Relaxed crystal structures

BCl3 (P63/m), relaxed in r2SCAN:
{"group": "P6_3/m", "cell": {"a": 6.207, "c": 6.656}, "sites": [["B", "2c", "1/3", "2/3", 0.25], ["Cl", "6h", 0.0636, 0.3767, 0.25]]}

Ag3O (P63/m), relaxed in r2SCAN:
{"group": "P6_3/m", "cell": {"a": 5.777, "c": 4.196}, "sites": [["O", "2c", "1/3", "2/3", 0.25], ["Ag", "6h", 0.3445, 0.2746, 0.25]]}

Au3O (P63/m), relaxed in r2SCAN:
{"group": "P6_3/m", "cell": {"a": 5.455, "c": 4.926}, "sites": [["O", "2c", "1/3", "2/3", 0.25], ["Au", "6h", 0.325, 0.2651, 0.25]]}

Hg3Zn (P63/m), relaxed in r2SCAN:
{"group": "P6_3/m", "cell": {"a": 7.056, "c": 4.252}, "sites": [["Zn", "2c", "1/3", "2/3", 0.25], ["Hg", "6h", 0.3469, 0.2756, 0.25]]}

Hg3Cd (P63/m), relaxed in r2SCAN:
{"group": "P6_3/m", "cell": {"a": 7.212, "c": 4.462}, "sites": [["Cd", "2c", "1/3", "2/3", 0.25], ["Hg", "6h", 0.3361, 0.2409, 0.25]]}

Mg3H (P63/m), relaxed in r2SCAN:
{"group": "P6_3/m", "cell": {"a": 5.633, "c": 5.371}, "sites": [["H", "2c", "1/3", "2/3", 0.25], ["Mg", "6h", 0.3259, 0.3281, 0.25]]}

Cd3Zn (P63/mmc), relaxed in r2SCAN:
{"group": "P6_3/mmc", "cell": {"a": 5.775, "c": 5.618}, "sites": [["Cd", "6h", 0.8324, 0.6648, 0.25], ["Zn", "2c", "1/3", "2/3", 0.25]]}

CuCd3 (P63/mmc), relaxed in r2SCAN:
{"group": "P6_3/mmc", "cell": {"a": 6.04, "c": 4.639}, "sites": [["Cu", "2c", "1/3", "2/3", 0.25], ["Cd", "6h", 0.8275, 0.655, 0.25]]}

BeCd3 (P63/mmc), relaxed in r2SCAN:
{"group": "P6_3/mmc", "cell": {"a": 5.646, "c": 5.463}, "sites": [["Be", "2c", "1/3", "2/3", 0.25], ["Cd", "6h", 0.8319, 0.6638, 0.25]]}

AcCl3 (P63/m), relaxed in r2SCAN:
{"group": "P6_3/m", "cell": {"a": 7.709, "c": 4.567}, "sites": [["Ac", "2c", "1/3", "2/3", 0.25], ["Cl", "6h", 0.3902, 0.0863, 0.25]]}
